Relaxed point defects in InGaLi2Mg12S16 (P4/mmm)

Each is one defect in a periodic cell, named by the atoms that it adds and removes. Nearby atoms may have rearranged, and its site needn't be the most stable one. Unless it was free, the lattice is the bulk crystal's, which may come from another functional.

Ga in place of one S atom (Ga3In2Li4Mg24S31, charge +1), loosely relaxed in r2SCAN:
64
Lattice="-7.3621 -7.3621 0 7.3621 -7.3621 0 0 -7.3621 10.4051" pbc="T T T"
Li -3.652 -11.045 0.036
Mg 1.649 -12.971 2.467
S -0.12 -11.042 2.535
Mg 1.649 -9.116 2.468
S -0.027 -14.744 2.564
Mg -1.915 -12.878 2.58
S -3.744 -11.045 2.644
Mg -5.537 -9.211 2.593
Mg -1.917 -9.21 2.581
Mg 5.574 -9.106 2.613
S 3.656 -7.445 2.574
S -3.706 -7.277 2.572
S -0.028 -7.346 2.564
Mg -1.786 -5.619 2.613
Mg 1.821 -5.514 2.591
S -0.14 -3.679 2.594
Ga 2.976 -11.043 3.802
S 1.8 -12.871 5.073
S 1.798 -9.216 5.073
S -1.677 -16.472 5.243
Li 0.07 -14.661 5.153
Mg 3.677 -14.7 5.176
S -5.411 -12.803 5.16
S -1.944 -12.803 5.156
Mg -7.23 -11.044 5.185
Ga -3.663 -11.042 5.158
Mg -0.055 -11.045 5.168
S -5.414 -9.284 5.161
S -1.941 -9.284 5.157
Li 0.07 -7.422 5.153
Mg 3.678 -7.388 5.176
S -1.68 -5.614 5.244
Ga 4.397 -11.042 5.574
Mg 1.852 -16.564 7.746
Mg -5.512 -12.885 7.746
Mg -1.862 -12.864 7.745
Mg 1.865 -12.844 7.723
S -3.686 -11.044 7.656
Mg -1.863 -9.222 7.745
Mg 1.867 -9.243 7.725
S 0.012 -18.405 7.786
Mg -1.777 -16.49 7.834
S -3.686 -14.742 7.772
S 0.025 -14.67 7.779
S 3.675 -14.706 7.773
Mg 5.585 -12.959 7.834
S 0.01 -11.042 7.774
S 3.764 -11.044 7.766
S 0.024 -7.419 7.777
Li -3.727 -11.044 10.179
Mg -0.034 -18.407 10.366
S 1.826 -16.572 10.368
S 5.463 -16.604 10.403
S -1.848 -16.526 10.385
Mg -3.703 -14.716 10.368
In -0.015 -14.674 10.356
Mg 3.66 -14.734 10.368
S -5.534 -12.876 10.368
S 1.839 -12.87 10.397
S 5.513 -12.923 10.383
S -1.901 -12.846 10.404
Mg -0.025 -11.046 10.372
S 1.837 -9.218 10.4
In -0.016 -7.41 10.354

Ga in place of one S atom (Ga3In2Li4Mg24S31, charge +3), loosely relaxed in r2SCAN:
64
Lattice="-7.3621 -7.3621 0 7.3621 -7.3621 0 0 -7.3621 10.4051" pbc="T T T"
S -1.81 -12.906 0.043
S 1.925 -9.288 0.049
S -5.527 -9.158 0.038
S -1.808 -9.183 0.042
S 5.498 -9.225 0.019
Mg -3.666 -7.356 0
Mg 3.697 -7.369 -0.001
In 7.34 -7.385 0.006
In -0.024 -7.334 0.004
S 1.838 -5.568 0.039
S -1.867 -5.499 0.018
Mg 0.017 -3.684 0.007
S 1.93 -12.795 0.05
Li -3.674 -11.044 0.072
Ga 2.823 -11.042 1.519
S -0.064 -14.77 2.643
Mg -1.874 -12.908 2.62
S 0.199 -11.041 2.586
Mg -5.53 -9.237 2.616
Mg -1.875 -9.178 2.621
Mg 5.553 -9.15 2.615
S 3.649 -7.435 2.607
S -3.714 -7.288 2.608
S -0.062 -7.321 2.643
Mg -1.807 -5.577 2.614
Mg 1.832 -5.486 2.616
S -0.093 -3.68 2.588
S -3.656 -11.044 2.689
Mg 1.667 -13.165 2.843
Mg 1.67 -8.922 2.845
Ga -3.667 -11.044 5.126
Mg -3.665 -14.702 5.227
S -5.449 -12.815 5.157
S -1.874 -12.817 5.156
S 1.972 -12.758 5.248
S 5.37 -12.737 5.161
Mg -7.351 -11.043 5.194
Mg 0.01 -11.044 5.248
S -5.449 -9.272 5.156
S -1.874 -9.272 5.155
S 1.97 -9.329 5.248
S 5.371 -9.35 5.161
Mg -3.665 -7.386 5.227
Li -0.054 -14.802 5.251
Li -0.055 -7.287 5.251
Ga 3.68 -11.043 5.566
S -3.67 -11.044 7.54
Mg 1.87 -16.588 7.725
Mg -5.494 -12.861 7.727
Mg -1.807 -12.905 7.723
Mg -1.809 -9.183 7.722
S 0.006 -18.404 7.797
Mg -1.833 -16.565 7.815
S -3.658 -14.714 7.818
S 0.028 -14.75 7.81
S 3.703 -14.734 7.818
Mg 1.847 -12.898 7.845
Mg 5.53 -12.884 7.816
S 0.007 -11.043 7.837
Mg 1.849 -9.189 7.844
S 0.027 -7.34 7.811
S 3.694 -11.044 7.865
Li -3.234 -11.044 9.731
Mg -0.059 -18.408 10.351

Ga in place of one S atom (Ga3In2Li4Mg24S31, charge +5), loosely relaxed in r2SCAN:
64
Lattice="-7.3621 -7.3621 0 7.3621 -7.3621 0 0 -7.3621 10.4051" pbc="T T T"
S 1.812 -12.928 0.039
S -5.55 -9.156 0.04
Mg -3.645 -7.361 0.036
S -1.817 -9.222 0.058
S 1.945 -9.195 0.065
In 0.052 -7.36 0.059
S -1.817 -5.501 0.06
S 1.946 -5.528 0.065
Mg -1.976 -12.523 2.224
Mg 5.389 -9.56 2.235
Mg 1.987 -12.782 2.553
S -0.004 -11.174 2.585
Mg -5.374 -9.303 2.555
Mg 1.748 -9.333 2.587
Mg -1.837 -9.18 2.601
S -3.743 -7.36 2.601
S 0.092 -7.361 2.643
S 4.139 -7.36 2.606
Mg -1.835 -5.542 2.6
Mg 1.751 -5.392 2.587
S -0.002 -3.55 2.585
S 3.649 -11.053 2.757
S -3.712 -11.032 2.757
Ga -1.776 -14.715 4.269
S 1.853 -12.876 5.131
S -5.424 -12.732 5.134
S 5.449 -12.746 5.142
S 1.941 -9.357 5.133
S -1.911 -9.339 5.143
S -5.502 -9.216 5.131
Li -0.149 -7.363 5.111
Ga 3.543 -11.228 5.196
Mg -7.312 -11.06 5.206
Mg 0.05 -11.023 5.208
Ga -3.812 -10.867 5.197
Mg -3.634 -7.364 5.163
S -1.768 -16.602 5.268
S -1.775 -12.831 5.279
Mg 3.186 -7.363 5.543
Li 0.565 -14.731 5.723
S -3.626 -11.073 7.6
S 3.734 -11.012 7.597
S 0.058 -7.361 7.576
S 3.696 -14.723 7.699
Mg 5.552 -12.856 7.681
Mg -1.81 -9.229 7.683
S 0.048 -18.378 7.789
Mg 1.896 -16.587 7.835
Mg 1.894 -12.861 7.835
Mg -5.505 -12.816 7.806
S 0.048 -11.067 7.791
Mg 1.857 -9.268 7.806
Mg -1.795 -16.542 7.911
S -3.684 -14.724 7.885
S 0.035 -14.724 7.925
Mg -1.794 -12.905 7.916
In 0.035 -7.361 10.065
Mg 3.725 -14.723 10.186
S 5.577 -12.921 10.265
Li -3.694 -11.097 10.26
Li 3.667 -10.986 10.257
S -1.785 -9.162 10.272
Mg 0.057 -18.373 10.35
Mg 0.056 -11.074 10.352

Ga in place of one S atom (Ga3In2Li4Mg24S31, charge -1, atomic moments summing to 0.9 μB), loosely relaxed in r2SCAN:
64
Lattice="-7.3621 -7.3621 0 7.3621 -7.3621 0 0 -7.3621 10.4051" pbc="T T T"
Li -3.69 -11.044 0.025
S -0.01 -14.727 2.564
Mg 1.762 -12.957 2.635
Mg -1.878 -12.851 2.605
S -0.046 -11.044 2.585
Mg -5.502 -9.233 2.606
Mg -1.878 -9.236 2.606
Mg 1.762 -9.13 2.635
Mg 5.58 -9.134 2.644
S -3.685 -7.402 2.581
S -0.011 -7.361 2.565
S 3.678 -7.323 2.581
Mg -1.781 -5.591 2.644
Mg 1.86 -5.493 2.605
S 0.023 -3.681 2.586
S -3.692 -11.044 2.662
Ga 3.662 -11.045 2.757
S -1.759 -16.47 5.222
Li 0.007 -14.727 5.219
Mg 3.674 -14.697 5.194
S 1.748 -12.976 5.212
S -5.429 -12.78 5.191
S -1.947 -12.783 5.195
Ga -3.683 -11.042 5.195
Mg 0.028 -11.043 5.19
Ga 3.701 -11.044 5.179
Mg 7.327 -11.043 5.192
S -5.429 -9.305 5.191
S -1.947 -9.303 5.195
S 1.749 -9.111 5.212
Li 0.008 -7.36 5.219
Mg 3.674 -7.388 5.194
S -1.758 -5.616 5.222
S 3.678 -11.042 7.596
Mg 1.838 -12.888 7.745
S -3.691 -11.042 7.721
Mg 1.836 -9.198 7.746
S -0.003 -18.406 7.803
Mg -1.848 -16.561 7.751
Mg 1.842 -16.574 7.774
S -3.689 -14.718 7.808
S -0.01 -14.721 7.812
S 3.673 -14.733 7.808
Mg -5.519 -12.875 7.774
Mg -1.858 -12.872 7.769
Mg 5.513 -12.888 7.751
S -0.001 -11.045 7.799
Mg -1.856 -9.215 7.77
S -0.01 -7.364 7.811
Li -3.682 -11.044 10.29
Mg -0.002 -18.406 10.4
S -1.858 -16.572 10.376
S 1.834 -16.563 10.399
S 5.509 -16.562 10.386
Mg -3.692 -14.722 10.397
In -0.004 -14.722 10.371
Mg 3.67 -14.727 10.397
S -5.528 -12.886 10.398
S -1.853 -12.888 10.385
S 1.844 -12.87 10.383
S 5.504 -12.877 10.376
Mg -0.017 -11.044 10.396
S 1.844 -9.218 10.384
In -0.004 -7.365 10.369

Ga in place of one S atom (Ga3In2Li4Mg24S31, charge -3), relaxed in r2SCAN:
64
Lattice="-7.3621 -7.3621 0 7.3621 -7.3621 0 0 -7.3621 10.4051" pbc="T T T"
Mg -3.715 -7.362 0
In 0.005 -7.362 0.008
Mg 3.737 -7.362 0.011
In 0.053 -14.724 0.269
Mg -1.807 -12.888 2.592
Mg 1.776 -12.894 2.568
S -0.002 -10.912 2.589
Mg -5.586 -9.191 2.568
Mg -1.855 -9.19 2.625
Mg 1.836 -9.184 2.623
Mg 5.556 -9.196 2.593
S -3.586 -7.362 2.578
S -0.02 -7.362 2.629
S 3.559 -7.361 2.595
Mg -1.855 -5.532 2.624
Mg 1.836 -5.539 2.622
S -0.002 -3.81 2.589
S -3.682 -11.049 2.736
S 3.679 -11.035 2.736
Ga -0.028 -14.724 2.782
Li -0.11 -14.727 5.249
S -5.496 -12.853 5.231
S 5.478 -12.85 5.228
S -1.965 -12.76 5.246
S 1.949 -12.767 5.194
Mg -0.006 -11.036 5.173
S -5.413 -9.316 5.193
S 5.396 -9.324 5.246
S -1.885 -9.234 5.228
S 1.866 -9.231 5.232
Mg -3.699 -7.36 5.155
Mg 3.673 -7.361 5.165
Mg -0.006 -3.686 5.173
Ga 3.666 -11.053 5.253
Ga -3.694 -11.031 5.252
Li 0.001 -7.361 5.264
S -0.001 -14.725 7.731
S 3.684 -11.061 7.715
S -3.677 -11.024 7.714
S 0.002 -18.389 7.789
Mg -1.865 -16.588 7.795
Mg 1.856 -16.576 7.778
S -3.675 -14.723 7.794
S 3.658 -14.723 7.786
Mg -5.52 -12.875 7.808
Mg -1.864 -12.859 7.795
Mg 1.855 -12.872 7.78
Mg 5.519 -12.889 7.817
S 0.003 -11.057 7.788
Mg -1.843 -9.196 7.817
Mg 1.842 -9.209 7.81
S 0.001 -7.361 7.925
S 5.398 -12.757 10.328
S -5.379 -12.739 10.32
S -1.963 -9.329 10.328
S 1.984 -9.347 10.321
Mg 0 -18.445 10.4
Li 3.684 -18.392 10.403
S -1.817 -16.543 10.367
S 1.823 -16.545 10.372
S -1.817 -12.905 10.367
S 1.824 -12.903 10.373
Li 3.684 -11.055 10.398
Mg 0 -11.004 10.4

Ga in place of one S atom (Ga3In2Li4Mg24S31, charge +2, atomic moments summing to 0.6 μB), loosely relaxed in r2SCAN:
64
Lattice="-7.3621 -7.3621 0 7.3621 -7.3621 0 0 -7.3621 10.4051" pbc="T T T"
S -1.834 -9.172 0.003
S 5.528 -5.553 0.003
S 1.838 -5.51 0
S 1.838 -1.853 0
Li -3.65 -11.045 0.073
Mg 1.655 -13.067 2.451
Mg 1.655 -9.02 2.452
S -0.046 -14.764 2.582
Mg -1.888 -12.884 2.592
S 0.005 -11.044 2.55
Mg -5.533 -9.223 2.588
Mg -1.888 -9.203 2.592
Mg 5.565 -9.124 2.568
S 3.658 -7.447 2.568
S -3.704 -7.278 2.569
S -0.045 -7.323 2.582
Mg -1.797 -5.601 2.569
Mg 1.829 -5.501 2.588
S -0.131 -3.681 2.581
S -3.707 -11.043 2.657
Ga 2.88 -11.044 3.836
S 1.824 -12.854 5.088
S 1.825 -9.233 5.088
S -1.754 -16.538 5.211
Li 0.06 -14.667 5.163
S -5.423 -12.813 5.154
S -1.932 -12.811 5.154
Mg -7.216 -11.043 5.169
Ga -3.666 -11.043 5.153
Mg -0.075 -11.043 5.193
S -5.422 -9.274 5.155
S -1.933 -9.276 5.154
Mg -3.693 -7.36 5.17
Li 0.061 -7.42 5.163
Mg 3.67 -7.364 5.17
S -1.752 -5.55 5.212
Ga 4.411 -11.044 5.659
S -3.687 -11.043 7.629
Mg 1.85 -16.562 7.741
Mg -5.512 -12.886 7.741
Mg -1.862 -12.866 7.744
Mg -1.862 -9.221 7.744
S -0.007 -18.406 7.77
S -3.683 -14.751 7.759
S 0.019 -14.678 7.756
S 3.679 -14.698 7.759
Mg 1.851 -12.859 7.761
S 0.015 -11.043 7.766
S 3.741 -11.043 7.78
Mg 1.851 -9.227 7.761
S 0.019 -7.409 7.756
Mg -1.775 -16.483 7.864
Mg 5.587 -12.965 7.864
Li -3.724 -11.044 10.124
In -0.014 -14.673 10.349
In -0.014 -7.414 10.348
Mg -0.009 -18.406 10.36
S 1.837 -16.569 10.367
S 5.462 -16.601 10.393
Mg -3.698 -14.723 10.358
Mg 3.665 -14.726 10.358
S -5.525 -12.88 10.366
S -1.9 -12.848 10.393
Mg -0.022 -11.044 10.363

Ga in place of one S atom (Ga3In2Li4Mg24S31, charge +4, atomic moments summing to 0.5 μB), loosely relaxed in r2SCAN:
64
Lattice="-7.3621 -7.3621 0 7.3621 -7.3621 0 0 -7.3621 10.4051" pbc="T T T"
S 1.794 -12.933 0.042
S -5.568 -9.152 0.043
S -1.834 -9.214 0.043
Mg -3.66 -7.362 0.01
S -1.834 -5.51 0.043
S 1.919 -9.203 0.061
In 0.036 -7.363 0.061
S 1.917 -5.52 0.061
Mg -1.998 -12.538 2.312
Mg 5.365 -9.545 2.322
Mg 1.938 -12.792 2.578
S -0.016 -11.139 2.586
Mg -5.423 -9.294 2.579
Mg 1.781 -9.295 2.604
Mg -1.852 -9.178 2.602
S -3.765 -7.361 2.604
S 0.064 -7.361 2.649
S 4.003 -7.36 2.637
Mg -1.852 -5.545 2.602
Mg 1.783 -5.43 2.605
S -0.015 -3.586 2.586
S 3.634 -11.075 2.741
S -3.726 -11.01 2.74
Ga -1.354 -14.716 3.959
S -5.409 -12.763 5.147
S 1.954 -9.323 5.146
Li -0.083 -7.362 5.135
S -1.799 -16.529 5.192
S -1.806 -12.91 5.198
S 1.868 -12.856 5.161
S 5.437 -12.746 5.155
Ga 3.56 -11.17 5.193
Mg -7.343 -11.038 5.207
Mg 0.017 -11.047 5.208
Ga -3.794 -10.92 5.193
S -1.922 -9.336 5.156
S -5.489 -9.233 5.161
Mg -3.63 -7.362 5.184
Mg 3.486 -7.362 5.361
Li 0.598 -14.73 5.733
S -3.636 -11.079 7.616
S 3.726 -11.005 7.613
S 0.02 -7.361 7.615
S 3.689 -14.724 7.748
Mg 5.535 -12.854 7.709
Mg -1.826 -9.231 7.711
S 0.042 -18.388 7.791
Mg 1.891 -16.595 7.847
S -3.677 -14.724 7.839
Mg -5.501 -12.862 7.762
Mg 1.891 -12.853 7.847
S 0.043 -11.059 7.792
Mg 1.861 -9.222 7.763
Mg -1.805 -16.544 7.862
S 0.021 -14.723 7.92
Mg -1.806 -12.903 7.863
In 0.011 -7.362 10.089
Mg 3.707 -14.723 10.293
S 5.561 -12.915 10.323
Li -3.701 -11.099 10.284
Li 3.66 -10.985 10.283
S -1.802 -9.168 10.329
Mg 0.038 -18.373 10.362
Mg 0.037 -11.072 10.363

Ga in place of one S atom (Ga3In2Li4Mg24S31, charge -2, atomic moments summing to 0.5 μB), loosely relaxed in r2SCAN:
64
Lattice="-7.3621 -7.3621 0 7.3621 -7.3621 0 0 -7.3621 10.4051" pbc="T T T"
In 0.002 -7.362 0.009
In 0.032 -14.724 0.214
Mg -1.931 -12.92 2.585
Mg 1.915 -12.909 2.565
S -0.003 -11.025 2.582
Mg -5.447 -9.176 2.565
Mg -1.824 -9.216 2.628
Mg 1.806 -9.214 2.628
Mg 5.431 -9.165 2.585
S -3.56 -7.361 2.566
S -0.013 -7.361 2.635
S 3.534 -7.361 2.583
Mg -1.823 -5.507 2.627
Mg 1.806 -5.508 2.628
S -0.004 -3.696 2.583
S -3.681 -11.05 2.738
S 3.681 -11.035 2.737
Ga -0.011 -14.724 2.754
S -5.492 -12.833 5.23
S -1.962 -12.786 5.238
S 1.939 -12.792 5.192
S 5.474 -12.833 5.222
Mg -0.009 -11.06 5.17
Ga 3.665 -11.056 5.244
Ga -3.695 -11.028 5.245
Mg 7.353 -11.025 5.171
S -5.423 -9.293 5.192
S -1.887 -9.25 5.223
S 1.869 -9.252 5.23
S 5.401 -9.298 5.238
Mg -3.684 -7.362 5.164
Mg 3.658 -7.362 5.178
Li -0.11 -14.725 5.304
Li 0.005 -7.361 5.251
S 3.685 -11.066 7.688
S -3.677 -11.019 7.689
S 0.003 -18.393 7.779
Mg -1.861 -16.585 7.802
Mg 1.852 -16.57 7.791
S -3.676 -14.724 7.791
S -0.001 -14.723 7.75
S 3.664 -14.723 7.781
Mg -5.515 -12.872 7.814
Mg -1.862 -12.862 7.802
Mg 1.852 -12.876 7.79
Mg 5.515 -12.884 7.817
S 0.002 -11.054 7.779
Mg -1.847 -9.201 7.817
Mg 1.847 -9.213 7.814
S -0.004 -7.362 7.912
S -5.384 -12.757 10.346
S 1.978 -9.328 10.345
Mg 0.001 -18.448 10.392
S -1.817 -16.555 10.393
S 1.82 -16.552 10.402
Mg -3.697 -14.723 10.384
Mg 3.712 -14.724 10.391
S -1.816 -12.892 10.392
S 1.82 -12.896 10.402
S 5.402 -12.77 10.355
Li 3.681 -11.052 10.39
Li -3.681 -11.033 10.39
Mg 0.001 -10.999 10.392
S -1.96 -9.315 10.354

Ga in place of one Li atom (Ga3In2Li3Mg24S32, charge +2), relaxed in r2SCAN:
64
Lattice="-7.3621 -7.3621 0 7.3621 -7.3621 0 0 -7.3621 10.4051" pbc="T T T"
S 3.68 -11.041 2.336
S 0.004 -14.723 2.626
Mg -1.833 -12.887 2.602
Mg 1.849 -12.876 2.626
S -3.682 -11.041 2.574
S 0.004 -11.041 2.586
Mg -5.525 -9.195 2.603
Mg -1.833 -9.196 2.602
Mg 1.849 -9.207 2.627
Mg 5.517 -9.209 2.626
S -3.679 -7.361 2.591
S 0.004 -7.359 2.626
S 3.683 -7.36 2.592
Mg -1.845 -5.512 2.626
Mg 1.837 -5.526 2.603
S 0.005 -3.679 2.59
Ga -3.679 -11.043 4.898
Li 0.001 -14.727 5.199
S -5.401 -12.759 5.209
S -1.959 -12.758 5.207
S 1.961 -12.756 5.189
S 5.402 -12.76 5.187
Mg 0 -11.041 5.197
S -5.401 -9.324 5.21
S -1.96 -9.325 5.208
S 1.961 -9.326 5.189
S 5.402 -9.322 5.187
Mg -3.681 -7.36 5.197
Li -0.001 -7.356 5.198
Mg 3.681 -7.36 5.197
Mg -0.001 -3.679 5.197
Ga 3.681 -11.04 5.496
S -0.001 -18.403 7.805
Mg -1.835 -16.557 7.793
Mg 1.845 -16.567 7.771
S -3.679 -14.722 7.803
S -0.004 -14.723 7.769
S 3.683 -14.722 7.803
Mg -5.518 -12.877 7.771
Mg -1.845 -12.877 7.769
Mg 1.834 -12.888 7.793
Mg 5.528 -12.887 7.793
S 0 -11.041 7.809
S 3.682 -11.041 7.819
Mg -1.845 -9.205 7.77
Mg 1.834 -9.193 7.793
S -0.004 -7.36 7.767
S -3.68 -11.041 8.06
Mg -0.026 -18.403 10.398
S 1.883 -16.601 10.398
S 5.48 -16.6 10.402
S -5.547 -16.532 10.4
S -1.813 -16.529 10.401
Mg -3.681 -14.747 10.4
In 0.002 -14.723 10.399
Mg 3.681 -14.697 10.4
S 1.814 -12.913 10.401
S 5.549 -12.915 10.401
S -5.477 -12.842 10.398
S -1.883 -12.844 10.402
Ga -3.676 -11.039 10.402
Mg 0.027 -11.041 10.402
Li 3.682 -11.041 10.401
In 0.003 -7.359 10.398

Ga in place of one Mg atom (Ga3In2Li4Mg23S32, charge -1), relaxed in r2SCAN:
64
Lattice="-7.3621 -7.3621 0 7.3621 -7.3621 0 0 -7.3621 10.4051" pbc="T T T"
Li 3.662 -11.043 0.008
S -1.935 -9.119 -0.001
S 1.824 -5.512 0
S 1.825 -1.849 -0.001
S 0.004 -14.725 2.629
Mg -1.843 -12.87 2.614
Mg 1.836 -12.861 2.614
Mg -5.509 -9.206 2.612
Mg -1.846 -9.217 2.616
Mg 1.837 -9.222 2.613
Mg 5.505 -9.199 2.607
S -3.688 -7.359 2.618
S 0.001 -7.363 2.625
S 3.673 -7.359 2.619
Mg -1.855 -5.522 2.611
Mg 1.848 -5.518 2.613
S -0.007 -3.678 2.593
S -3.683 -11.046 2.727
S -0.014 -11.041 2.733
S 3.681 -11.043 2.712
Li -0.006 -14.721 5.203
S -5.445 -12.825 5.188
S -1.917 -12.818 5.209
S 1.921 -12.816 5.211
S 5.438 -12.804 5.189
Ga -3.685 -11.04 5.198
Mg 0.001 -11.045 5.242
Ga 3.674 -11.041 5.199
S -5.451 -9.259 5.189
S -1.911 -9.267 5.212
S 1.916 -9.271 5.21
S 5.444 -9.282 5.187
Mg -3.677 -7.364 5.198
Li -0.004 -7.359 5.197
Mg 3.684 -7.363 5.2
Mg 0.006 -3.684 5.157
S 0.005 -18.404 7.666
S -3.676 -11.042 7.67
S 3.689 -11.044 7.686
Mg -1.838 -16.579 7.786
Mg 1.842 -16.583 7.786
S -3.683 -14.723 7.781
S 0.003 -14.721 7.773
S 3.679 -14.722 7.779
Mg -5.52 -12.865 7.782
Mg -1.854 -12.884 7.785
Mg 1.854 -12.878 7.789
Mg 5.526 -12.869 7.785
S -0.003 -11.041 7.808
Mg -1.854 -9.199 7.786
Mg 1.856 -9.207 7.788
S 0.003 -7.365 7.77
In -0.005 -22.057 10.401
Ga -0.001 -18.402 10.401
S 1.933 -16.479 10.401
In -0.001 -14.757 10.403
Mg -3.681 -14.724 10.402
Mg 3.683 -14.725 10.401
S -5.431 -12.969 10.4
S 5.428 -12.963 10.403
S -1.824 -12.87 10.398
Mg 0.002 -11.041 10.403
Li 3.69 -11.041 10.391
S -1.826 -9.219 10.396

In in place of one S atom (Ga2In3Li4Mg24S31, charge +1), loosely relaxed in r2SCAN:
64
Lattice="-7.3621 -7.3621 0 7.3621 -7.3621 0 0 -7.3621 10.4051" pbc="T T T"
Li -3.652 -11.044 0.043
S 1.833 -1.853 -0.001
Mg 1.598 -13.068 2.447
Mg 1.599 -9.019 2.449
S -0.081 -11.044 2.54
S -0.063 -14.774 2.566
Mg -1.916 -12.874 2.589
S -3.73 -11.044 2.639
Mg -5.537 -9.229 2.594
Mg -1.916 -9.215 2.589
Mg 5.562 -9.129 2.596
S 3.649 -7.436 2.57
S -3.714 -7.291 2.569
S -0.064 -7.312 2.569
Mg -1.801 -5.596 2.598
Mg 1.826 -5.498 2.593
S -0.126 -3.682 2.593
In 3.108 -11.047 3.607
S 1.789 -12.908 5.066
S 1.788 -9.179 5.065
Li 0.078 -14.679 5.158
Mg 3.683 -14.701 5.181
S -5.406 -12.8 5.16
S -1.942 -12.797 5.158
Mg -7.234 -11.045 5.187
Ga -3.66 -11.043 5.166
Mg -0.03 -11.044 5.171
S -5.407 -9.288 5.16
S -1.94 -9.29 5.158
Li 0.079 -7.405 5.16
Mg 3.682 -7.386 5.181
S -1.663 -16.456 5.261
S -1.664 -5.63 5.26
Ga 4.407 -11.04 5.65
Mg 1.85 -16.565 7.745
Mg -5.514 -12.883 7.745
Mg -1.865 -12.86 7.742
Mg 1.864 -12.849 7.718
S -3.689 -11.044 7.666
Mg -1.866 -9.226 7.742
Mg 1.865 -9.236 7.72
S 0.002 -18.404 7.791
Mg -1.773 -16.477 7.847
S -3.688 -14.739 7.775
S 0.026 -14.665 7.779
S 3.674 -14.708 7.774
Mg 5.59 -12.971 7.845
S 0.015 -11.043 7.769
S 3.756 -11.044 7.812
S 0.026 -7.423 7.78
Li -3.75 -11.045 10.223
In -0.023 -14.663 10.347
In -0.026 -7.424 10.344
Mg -0.025 -18.405 10.367
S 1.819 -16.559 10.366
S 5.457 -16.608 10.397
S -1.842 -16.528 10.397
Mg -3.702 -14.721 10.365
Mg 3.66 -14.729 10.365
S -5.544 -12.892 10.367
S 1.834 -12.87 10.404
S 5.519 -12.92 10.397
S -1.905 -12.842 10.398
Mg -0.023 -11.043 10.368

In in place of one S atom (Ga2In3Li4Mg24S31, charge +3), loosely relaxed in r2SCAN:
64
Lattice="-7.3621 -7.3621 0 7.3621 -7.3621 0 0 -7.3621 10.4051" pbc="T T T"
S -1.814 -12.917 0.031
Mg -0.004 -11.041 0.001
S 5.437 -9.282 0.049
S -5.55 -9.168 0.039
S -1.815 -9.167 0.033
Mg -3.688 -7.356 0.004
In -0.007 -7.355 0.005
Mg 3.675 -7.368 0.006
In 7.353 -7.373 0.006
S 1.811 -5.556 0.038
S -1.924 -5.444 0.049
Mg -0.004 -3.68 0.01
S 1.932 -12.791 0.06
Li -3.682 -11.044 0.062
S 1.937 -9.297 0.061
In 3.484 -11.045 1.632
S -0.039 -14.747 2.634
Mg -1.866 -12.881 2.614
S 0.105 -11.046 2.609
Mg -5.527 -9.22 2.619
Mg -1.864 -9.208 2.615
S 3.662 -7.453 2.612
S -3.698 -7.274 2.611
S -0.042 -7.338 2.633
Mg 1.836 -5.505 2.618
S -0.088 -3.682 2.611
S -3.685 -11.043 2.677
Mg 5.63 -9.097 2.702
Mg -1.733 -5.627 2.703
Mg 1.652 -13.083 2.767
Mg 1.65 -9.005 2.766
S -1.895 -12.831 5.146
Ga -3.685 -11.042 5.082
S -1.895 -9.255 5.147
Mg -3.686 -14.708 5.225
Mg 3.675 -14.741 5.225
S -5.47 -12.827 5.151
S 1.966 -12.748 5.218
S 5.38 -12.747 5.198
Mg -7.348 -11.044 5.222
Mg -0.02 -11.044 5.226
S -5.471 -9.259 5.152
S 1.967 -9.34 5.218
S 5.379 -9.341 5.198
Li -0.034 -14.761 5.251
Li -0.034 -7.326 5.251
Ga 3.675 -11.045 5.564
S -3.686 -11.043 7.453
Mg 1.847 -16.575 7.732
Mg -5.513 -12.873 7.731
Mg -1.832 -12.897 7.706
Mg -1.83 -9.189 7.706
S 0.006 -18.406 7.824
Mg -1.84 -16.566 7.826
S -3.677 -14.716 7.824
S 0.003 -14.726 7.82
S 3.685 -14.734 7.826
Mg 1.835 -12.891 7.833
Mg 5.522 -12.883 7.825
S -0.014 -11.045 7.827
Mg 1.835 -9.197 7.834
S 0.005 -7.359 7.82
S 3.677 -11.044 7.868
Li -3.441 -11.04 9.577

In in place of one S atom (Ga2In3Li4Mg24S31, charge -1), loosely relaxed in r2SCAN:
64
Lattice="-7.3621 -7.3621 0 7.3621 -7.3621 0 0 -7.3621 10.4051" pbc="T T T"
Mg -0.033 -11.046 0.003
Mg 3.68 -7.42 0.004
Mg -3.682 -7.308 0.004
Li 3.677 -3.68 0.007
S -0.001 -14.732 2.57
Mg -1.917 -12.91 2.611
S -0.197 -11.042 2.6
Mg -5.434 -9.178 2.612
Mg -1.919 -9.179 2.612
S 3.685 -7.503 2.597
S 0 -7.361 2.571
S -3.676 -7.221 2.595
Mg 1.924 -5.548 2.61
S 0.208 -3.679 2.592
Mg 1.587 -12.849 2.657
S -3.676 -11.046 2.659
In 3.676 -11.049 2.663
Mg 5.778 -9.25 2.668
Mg 1.592 -9.241 2.658
Mg -1.577 -5.477 2.667
Mg 0.001 -18.407 5.218
S -1.727 -16.479 5.242
Li 0.011 -14.725 5.235
Mg 3.678 -14.658 5.205
S 1.722 -12.971 5.236
S -5.404 -12.795 5.186
S -1.96 -12.798 5.194
Ga -3.679 -11.04 5.18
Mg 0.004 -11.044 5.216
Ga 3.693 -11.031 5.244
S -5.409 -9.291 5.188
S -1.956 -9.287 5.196
S 1.722 -9.115 5.238
Li 0.009 -7.359 5.233
Mg 3.679 -7.426 5.206
S -1.728 -5.608 5.241
S -3.686 -11.045 7.706
S 3.682 -11.044 7.667
S 0.007 -18.404 7.82
Mg -1.841 -16.563 7.767
Mg 1.845 -16.571 7.77
S -3.685 -14.715 7.82
S -0.007 -14.737 7.816
S 3.678 -14.731 7.819
Mg -5.52 -12.878 7.77
Mg -1.844 -12.879 7.766
Mg 1.837 -12.893 7.76
Mg 5.523 -12.886 7.765
S 0.006 -11.043 7.81
Mg -1.846 -9.209 7.766
Mg 1.838 -9.194 7.762
S -0.008 -7.353 7.815
Li -3.673 -11.044 10.165
S 1.814 -20.233 10.393
S 1.811 -16.581 10.394
S -5.492 -16.548 10.398
S -1.869 -16.548 10.395
In 0.004 -14.723 10.362
S -1.813 -12.871 10.364
S 1.875 -12.901 10.396
S 5.488 -12.901 10.395
Mg 0.033 -11.046 10.398
S -1.811 -9.219 10.366
In 0.001 -7.361 10.36
